Relaxed structures from a DFT study of interstitial Cu at the 90° Shockley partial in Si (Fd-3m)

They can include metastable forms and reference structures, such as a clean host or a free molecule. Learned potentials proposed many of the starting structures, and made any amorphous part.

The defect in the dipole's cell (CuSi576, charge -1), relaxed in r2SCAN:
577
Lattice="18.8433 -18.9121 -0.0004 21.0148 18.9121 -0.0003 0 0 15.3992" pbc="T T T"
Si 16.457 -12.997 0.04
Si 23.086 -12.989 0.043
Si 18.671 -12.207 0.035
Si 25.257 -12.152 0.037
Si 11.927 -9.864 0.027
Si 7.475 -6.663 0.049
Si 9.705 -5.794 0.045
Si 30.709 5.781 0.032
Si 32.948 6.644 0.038
Si 26.254 9.05 0.001
Si 28.494 9.849 0.03
Si 15.167 12.178 0.032
Si 21.755 12.21 0.036
Si 17.345 13.001 0.039
Si 23.971 12.996 0.045
Si 21.013 -16.152 0.096
Si 16.557 -15.356 0.078
Si 9.696 -3.376 0.066
Si 31.754 -2.831 0.088
Si 5.071 -2.75 0.105
Si 35.363 2.745 0.089
Si 8.649 2.9 0.128
Si 30.744 3.353 0.077
Si 4.344 3.57 0.099
Si 17.252 15.352 0.088
Si 23.875 15.357 0.086
Si 19.428 16.161 0.09
Si 37.965 -0.392 0.17
Si 2.492 0.403 0.183
Si 35.71 0.393 0.215
Si 4.747 -0.393 0.255
Si 31.294 -0.538 0.446
Si 9.093 0.621 0.53
Si 11.359 0.631 1.425
Si 28.98 -0.607 1.499
Si 15.734 -0.396 1.696
Si 26.413 -3.594 1.826
Si 13.146 -3.478 1.824
Si 19.89 -3.543 1.837
Si 28.62 -2.896 1.812
Si 15.444 -2.743 1.822
Si 22.122 -2.737 1.833
Si 22.356 -0.382 1.794
Si 17.993 0.395 1.765
Si 24.592 0.411 1.767
Si 18.278 2.744 1.822
Si 24.949 2.748 1.844
Si 11.775 2.914 1.785
Si 20.514 3.549 1.838
Si 13.989 3.601 1.805
Si 14.051 5.94 1.845
Si 15.293 -9.844 1.926
Si 21.944 -9.847 1.92
Si 28.521 -9.788 1.868
Si 17.524 -9.058 1.917
Si 24.138 -9.039 1.912
Si 30.736 -6.774 1.865
Si 17.555 -6.695 1.878
Si 24.155 -6.698 1.875
Si 13.082 -5.86 1.878
Si 19.786 -5.902 1.872
Si 26.358 -5.928 1.856
Si 32.908 -5.948 1.949
Si 27.257 3.474 1.863
Si 20.627 5.908 1.872
Si 27.33 5.854 1.887
Si 16.257 6.708 1.867
Si 22.861 6.698 1.882
Si 9.687 6.807 1.862
Si 16.279 9.052 1.905
Si 22.897 9.061 1.918
Si 11.904 9.821 1.868
Si 25.13 9.843 1.93
Si 18.478 9.854 1.917
Si 17.699 -16.146 2.012
Si 19.895 -15.352 2.012
Si 13.093 -13.026 1.972
Si 19.787 -12.996 1.967
Si 15.319 -12.214 1.96
Si 21.984 -12.2 1.962
Si 10.813 -9.037 1.954
Si 10.826 -6.63 1.957
Si 6.32 -5.891 1.979
Si 32.843 -3.607 2.003
Si 6.249 -3.517 2.016
Si 34.988 -2.752 2.015
Si 8.469 -2.651 2.027
Si 31.977 2.655 2.031
Si 5.443 2.77 2.034
Si 34.194 3.516 2.006
Si 7.57 3.666 2.04
Si 7.51 5.998 1.968
Si 29.591 6.611 1.955
Si 29.609 9.019 1.954
Si 18.443 12.208 1.957
Si 25.108 12.214 1.964
Si 20.641 13.003 1.966
Si 20.54 15.358 2.008
Si 22.737 16.151 2.018
Si 1.423 -0.4 2.101
Si 39.031 0.408 2.091
Si 34.615 -0.407 2.154
Si 5.814 0.422 2.203
Si 32.324 0.313 2.335
Si 8.092 -0.312 2.388
Si 12.371 -0.305 3.421
Si 27.984 0.307 3.468
Si 25.705 -0.39 3.643
Si 14.662 0.407 3.596
Si 29.642 -3.742 3.75
Si 25.411 -2.739 3.743
Si 12.024 -2.648 3.741
Si 19.054 -0.4 3.706
Si 21.299 0.41 3.722
Si 14.992 2.752 3.723
Si 17.214 3.54 3.749
Si 10.774 3.764 3.735
Si 18.637 -9.844 3.847
Si 25.225 -9.822 3.841
Si 14.166 -9.055 3.847
Si 20.851 -9.049 3.84
Si 27.421 -9.044 3.798
Si 14.194 -6.673 3.808
Si 20.88 -6.691 3.802
Si 27.421 -6.725 3.783
Si 29.64 -6.045 3.782
Si 16.448 -5.906 3.798
Si 23.093 -5.886 3.796
Si 16.545 -3.542 3.755
Si 23.192 -3.53 3.762
Si 18.803 -2.753 3.759
Si 28.387 2.641 3.767
Si 21.594 2.759 3.764
Si 23.855 3.548 3.772
Si 17.321 5.897 3.787
Si 23.964 5.909 3.805
Si 10.78 6.07 3.775
Si 12.998 6.748 3.774
Si 19.536 6.699 3.8
Si 26.221 6.671 3.815
Si 13 9.069 3.794
Si 19.57 9.057 3.836
Si 21.786 9.85 3.847
Si 15.195 9.851 3.829
Si 21.013 -16.152 3.944
Si 16.562 -15.352 3.932
Si 16.458 -12.993 3.891
Si 23.086 -12.991 3.893
Si 18.672 -12.204 3.886
Si 25.257 -12.155 3.888
Si 11.928 -9.859 3.878
Si 7.476 -6.663 3.898
Si 9.706 -5.794 3.894
Si 9.697 -3.376 3.916
Si 35.367 2.754 3.944
Si 30.724 3.366 3.913
Si 4.345 3.568 3.948
Si 30.715 5.782 3.892
Si 32.947 6.653 3.893
Si 26.254 9.052 3.851
Si 28.495 9.848 3.879
Si 15.161 12.189 3.87
Si 21.756 12.21 3.884
Si 17.341 13.007 3.884
Si 23.972 12.996 3.894
Si 17.243 15.359 3.932
Si 23.877 15.356 3.935
Si 19.422 16.162 3.937
Si 31.768 -2.869 3.956
Si 5.073 -2.75 3.953
Si 37.951 -0.392 4.014
Si 2.497 0.403 4.03
Si 8.649 2.901 3.977
Si 4.75 -0.393 4.103
Si 35.688 0.397 4.062
Si 31.305 -0.591 4.337
Si 9.094 0.622 4.379
Si 29.049 -0.604 5.307
Si 11.359 0.632 5.274
Si 15.73 -0.395 5.55
Si 22.392 -0.385 5.634
Si 17.987 0.397 5.622
Si 24.65 0.405 5.591
Si 11.775 2.915 5.635
Si 28.521 -9.791 5.72
Si 30.736 -6.778 5.717
Si 17.557 -6.694 5.728
Si 24.164 -6.689 5.724
Si 13.082 -5.858 5.729
Si 19.789 -5.901 5.723
Si 26.369 -5.917 5.704
Si 26.431 -3.578 5.672
Si 13.145 -3.476 5.675
Si 19.894 -3.542 5.688
Si 28.647 -2.89 5.654
Si 15.444 -2.742 5.674
Si 22.129 -2.735 5.684
Si 18.275 2.746 5.674
Si 24.963 2.749 5.687
Si 27.267 3.479 5.694
Si 13.987 3.602 5.655
Si 20.511 3.55 5.69
Si 14.05 5.942 5.696
Si 20.626 5.909 5.722
Si 27.334 5.858 5.736
Si 16.256 6.71 5.713
Si 22.859 6.7 5.733
Si 9.687 6.805 5.713
Si 16.278 9.055 5.748
Si 11.904 9.818 5.719
Si 13.093 -13.023 5.823
Si 19.79 -12.994 5.816
Si 15.319 -12.214 5.811
Si 21.987 -12.197 5.812
Si 15.294 -9.843 5.777
Si 21.948 -9.842 5.77
Si 17.525 -9.057 5.767
Si 10.814 -9.032 5.805
Si 24.143 -9.033 5.761
Si 10.826 -6.627 5.808
Si 32.916 -5.969 5.807
Si 6.32 -5.89 5.828
Si 7.51 5.997 5.819
Si 29.595 6.621 5.806
Si 29.609 9.026 5.806
Si 22.897 9.063 5.768
Si 25.129 9.845 5.779
Si 18.477 9.856 5.764
Si 18.442 12.21 5.802
Si 25.108 12.215 5.814
Si 20.641 13.003 5.813
Si 17.705 -16.143 5.862
Si 19.9 -15.349 5.861
Si 32.855 -3.637 5.867
Si 6.25 -3.517 5.865
Si 34.991 -2.757 5.868
Si 8.469 -2.651 5.876
Si 1.425 -0.4 5.943
Si 39.034 0.409 5.929
Si 31.961 2.651 5.869
Si 5.444 2.769 5.883
Si 34.184 3.517 5.856
Si 7.57 3.665 5.89
Si 20.541 15.358 5.854
Si 22.738 16.151 5.865
Si 34.63 -0.408 6.016
Si 5.818 0.422 6.051
Si 8.094 -0.311 6.237
Si 32.342 0.311 6.2
Si 12.366 -0.304 7.271
Si 28.053 0.307 7.321
Si 14.656 0.408 7.447
Si 25.752 -0.39 7.482
Si 27.424 -9.039 7.648
Si 27.427 -6.718 7.634
Si 29.645 -6.037 7.632
Si 16.45 -5.903 7.648
Si 23.099 -5.882 7.646
Si 29.652 -3.731 7.604
Si 16.548 -3.54 7.605
Si 23.204 -3.526 7.61
Si 18.808 -2.75 7.608
Si 25.427 -2.734 7.593
Si 12.022 -2.648 7.591
Si 19.071 -0.398 7.55
Si 21.325 0.409 7.563
Si 28.397 2.652 7.607
Si 14.99 2.752 7.573
Si 21.601 2.76 7.61
Si 17.211 3.545 7.599
Si 23.864 3.547 7.616
Si 10.773 3.763 7.586
Si 17.318 5.902 7.637
Si 10.779 6.069 7.627
Si 12.996 6.749 7.626
Si 19.535 6.701 7.649
Si 12.999 9.071 7.648
Si 16.462 -12.991 7.74
Si 23.088 -12.989 7.743
Si 18.675 -12.202 7.735
Si 25.258 -12.152 7.738
Si 11.93 -9.855 7.729
Si 18.64 -9.842 7.697
Si 25.228 -9.818 7.691
Si 14.168 -9.052 7.697
Si 20.854 -9.046 7.69
Si 7.475 -6.66 7.748
Si 14.196 -6.671 7.658
Si 20.885 -6.688 7.652
Si 9.705 -5.792 7.745
Si 30.719 5.787 7.741
Si 23.967 5.909 7.653
Si 26.223 6.674 7.664
Si 32.951 6.658 7.744
Si 19.569 9.058 7.685
Si 26.253 9.054 7.7
Si 15.2 9.838 7.68
Si 21.785 9.851 7.697
Si 28.493 9.854 7.729
Si 15.172 12.169 7.722
Si 21.756 12.21 7.733
Si 17.346 13.002 7.733
Si 23.972 12.996 7.743
Si 21.018 -16.151 7.793
Si 16.565 -15.35 7.779
Si 9.695 -3.375 7.766
Si 31.786 -2.876 7.81
Si 5.073 -2.75 7.802
Si 35.37 2.756 7.789
Si 8.648 2.901 7.828
Si 30.734 3.372 7.761
Si 4.348 3.57 7.797
Si 17.253 15.354 7.78
Si 23.877 15.356 7.783
Si 19.43 16.161 7.785
Si 4.752 -0.393 7.949
Si 37.974 -0.392 7.858
Si 2.501 0.404 7.872
Si 35.723 0.403 7.906
Si 31.351 -0.595 8.206
Si 9.091 0.622 8.23
Si 11.356 0.631 9.126
Si 29.095 -0.591 9.189
Si 15.732 -0.395 9.395
Si 24.683 0.404 9.436
Si 26.447 -3.568 9.525
Si 13.145 -3.476 9.524
Si 19.901 -3.539 9.536
Si 28.664 -2.874 9.511
Si 15.443 -2.742 9.522
Si 22.138 -2.732 9.532
Si 22.415 -0.382 9.478
Si 17.991 0.397 9.462
Si 18.277 2.747 9.52
Si 24.971 2.75 9.534
Si 11.774 2.914 9.486
Si 27.273 3.481 9.538
Si 13.987 3.602 9.506
Si 20.513 3.551 9.536
Si 14.05 5.941 9.546
Si 15.297 -9.841 9.626
Si 21.951 -9.839 9.619
Si 28.521 -9.787 9.571
Si 17.528 -9.055 9.617
Si 24.146 -9.028 9.612
Si 30.735 -6.766 9.573
Si 17.56 -6.691 9.578
Si 24.17 -6.683 9.575
Si 13.082 -5.857 9.578
Si 19.793 -5.898 9.573
Si 26.375 -5.908 9.556
Si 20.626 5.91 9.57
Si 27.337 5.86 9.583
Si 16.256 6.71 9.568
Si 22.86 6.699 9.581
Si 9.687 6.808 9.563
Si 16.279 9.054 9.606
Si 22.896 9.062 9.618
Si 11.902 9.827 9.572
Si 25.129 9.844 9.63
Si 18.478 9.853 9.614
Si 17.709 -16.142 9.708
Si 19.903 -15.347 9.709
Si 13.099 -13.022 9.671
Si 19.793 -12.992 9.666
Si 15.324 -12.212 9.66
Si 21.989 -12.194 9.661
Si 10.814 -9.031 9.655
Si 10.826 -6.626 9.658
Si 32.924 -5.983 9.652
Si 6.319 -5.89 9.679
Si 32.878 -3.659 9.706
Si 6.247 -3.517 9.716
Si 35.005 -2.76 9.713
Si 8.467 -2.651 9.727
Si 31.975 2.652 9.714
Si 5.443 2.77 9.734
Si 34.192 3.519 9.702
Si 7.57 3.666 9.74
Si 7.51 5.998 9.669
Si 29.595 6.626 9.652
Si 29.608 9.029 9.654
Si 18.445 12.206 9.652
Si 25.107 12.215 9.665
Si 20.643 13.002 9.663
Si 20.544 15.357 9.704
Si 22.741 16.151 9.714
Si 1.438 -0.399 9.788
Si 34.674 -0.408 9.849
Si 39.056 0.413 9.77
Si 5.811 0.422 9.903
Si 32.409 0.32 10.042
Si 8.089 -0.312 10.088
Si 12.369 -0.304 11.121
Si 28.065 0.316 11.195
Si 25.765 -0.382 11.346
Si 14.66 0.407 11.295
Si 25.433 -2.725 11.444
Si 12.022 -2.648 11.441
Si 19.068 -0.399 11.391
Si 21.32 0.407 11.399
Si 14.993 2.751 11.422
Si 17.214 3.542 11.448
Si 10.773 3.763 11.436
Si 18.642 -9.841 11.547
Si 25.23 -9.815 11.541
Si 14.168 -9.053 11.547
Si 20.856 -9.044 11.539
Si 27.425 -9.033 11.499
Si 14.196 -6.672 11.507
Si 20.887 -6.686 11.502
Si 27.43 -6.71 11.486
Si 29.644 -6.014 11.489
Si 16.449 -5.904 11.496
Si 23.102 -5.878 11.495
Si 29.667 -3.703 11.468
Si 16.547 -3.541 11.452
Si 23.209 -3.522 11.461
Si 18.806 -2.751 11.454
Si 28.396 2.655 11.455
Si 21.599 2.758 11.456
Si 23.861 3.544 11.462
Si 17.32 5.899 11.487
Si 23.966 5.907 11.502
Si 10.779 6.069 11.476
Si 12.997 6.749 11.475
Si 19.536 6.7 11.5
Si 26.223 6.67 11.513
Si 13.001 9.071 11.496
Si 19.57 9.058 11.536
Si 15.198 9.845 11.536
Si 21.786 9.85 11.547
Si 21.014 -16.151 11.644
Si 16.569 -15.351 11.626
Si 16.464 -12.992 11.59
Si 23.088 -12.988 11.593
Si 18.677 -12.201 11.585
Si 25.258 -12.15 11.588
Si 11.93 -9.858 11.578
Si 7.475 -6.662 11.599
Si 9.705 -5.793 11.595
Si 9.695 -3.376 11.616
Si 31.819 -2.886 11.638
Si 35.378 2.752 11.633
Si 30.733 3.378 11.597
Si 4.346 3.571 11.648
Si 30.721 5.79 11.581
Si 32.952 6.656 11.591
Si 26.253 9.051 11.551
Si 28.493 9.85 11.58
Si 15.169 12.18 11.582
Si 21.755 12.21 11.585
Si 17.349 12.998 11.582
Si 23.971 12.996 11.595
Si 17.259 15.346 11.627
Si 23.875 15.357 11.635
Si 19.433 16.161 11.634
Si 5.071 -2.75 11.654
Si 37.999 -0.389 11.697
Si 2.493 0.404 11.73
Si 35.763 0.405 11.734
Si 8.648 2.9 11.678
Si 4.747 -0.392 11.803
Si 31.407 -0.608 11.989
Si 9.091 0.621 12.08
Si 11.357 0.631 12.975
Si 29.127 -0.503 13.084
Si 15.736 -0.396 13.244
Si 22.385 -0.387 13.323
Si 17.995 0.396 13.31
Si 24.641 0.399 13.276
Si 11.775 2.913 13.335
Si 28.522 -9.787 13.419
Si 30.738 -6.769 13.417
Si 17.555 -6.696 13.426
Si 24.175 -6.674 13.425
Si 13.082 -5.858 13.428
Si 19.787 -5.903 13.421
Si 26.382 -5.887 13.406
Si 13.146 -3.477 13.374
Si 19.893 -3.543 13.383
Si 26.464 -3.539 13.377
Si 28.684 -2.815 13.374
Si 15.445 -2.743 13.371
Si 22.126 -2.737 13.379
Si 18.279 2.745 13.37
Si 24.957 2.743 13.383
Si 20.516 3.549 13.385
Si 27.254 3.469 13.378
Si 13.988 3.601 13.355
Si 14.051 5.94 13.395
Si 20.627 5.908 13.42
Si 27.332 5.85 13.434
Si 16.257 6.709 13.417
Si 22.861 6.698 13.431
Si 9.687 6.807 13.412
Si 11.904 9.825 13.419
Si 13.093 -13.036 13.517
Si 19.792 -12.992 13.516
Si 15.318 -12.22 13.509
Si 21.989 -12.192 13.511
Si 15.293 -9.847 13.475
Si 21.953 -9.836 13.469
Si 17.523 -9.059 13.466
Si 10.813 -9.035 13.504
Si 24.149 -9.022 13.461
Si 10.826 -6.628 13.507
Si 32.919 -5.962 13.515
Si 6.319 -5.891 13.529
Si 31.96 2.628 13.536
Si 34.191 3.501 13.547
Si 7.51 5.998 13.518
Si 29.592 6.616 13.496
Si 29.609 9.023 13.505
Si 16.28 9.053 13.456
Si 22.897 9.061 13.468
Si 25.129 9.843 13.48
Si 18.478 9.855 13.466
Si 18.443 12.209 13.506
Si 25.107 12.215 13.515
Si 20.641 13.003 13.515
Si 17.704 -16.144 13.561
Si 19.899 -15.348 13.561
Si 32.867 -3.628 13.573
Si 6.247 -3.517 13.567
Si 35.015 -2.771 13.561
Si 8.467 -2.651 13.577
Si 1.425 -0.399 13.649
Si 39.035 0.409 13.637
Si 5.442 2.77 13.584
Si 7.569 3.665 13.59
Si 20.541 15.359 13.557
Si 22.738 16.152 13.567
Si 34.73 -0.421 13.668
Si 32.471 0.287 13.844
Si 5.812 0.422 13.754
Si 8.09 -0.312 13.938
Cu 30.125 1.138 14.572
Si 12.371 -0.305 14.97
Si 27.855 0.266 15.06
Si 14.662 0.406 15.144
Si 19.065 -0.399 15.244
Si 25.602 -0.42 15.227
Si 27.422 -9.037 15.345
Si 27.424 -6.716 15.331
Si 29.641 -6.034 15.332
Si 16.448 -5.906 15.346
Si 23.085 -5.896 15.345
Si 29.641 -3.728 15.309
Si 16.546 -3.542 15.303
Si 23.179 -3.546 15.309
Si 18.806 -2.752 15.305
Si 25.392 -2.76 15.296
Si 12.023 -2.648 15.29
Si 21.314 0.408 15.254
Si 28.321 2.631 15.313
Si 14.994 2.751 15.271
Si 21.599 2.758 15.309
Si 17.215 3.541 15.298
Si 23.861 3.544 15.314
Si 10.773 3.763 15.285
Si 17.321 5.899 15.337
Si 10.78 6.069 15.325
Si 12.998 6.748 15.324
Si 19.537 6.699 15.349
Si 13.001 9.069 15.344
Si 18.635 -9.848 15.396
Si 25.227 -9.818 15.39
Si 14.166 -9.057 15.396
Si 20.848 -9.054 15.389
Si 14.195 -6.674 15.357
Si 20.875 -6.698 15.351
Si 23.965 5.906 15.352
Si 26.221 6.668 15.363
Si 19.57 9.058 15.386
Si 15.198 9.843 15.386
Si 21.786 9.85 15.397
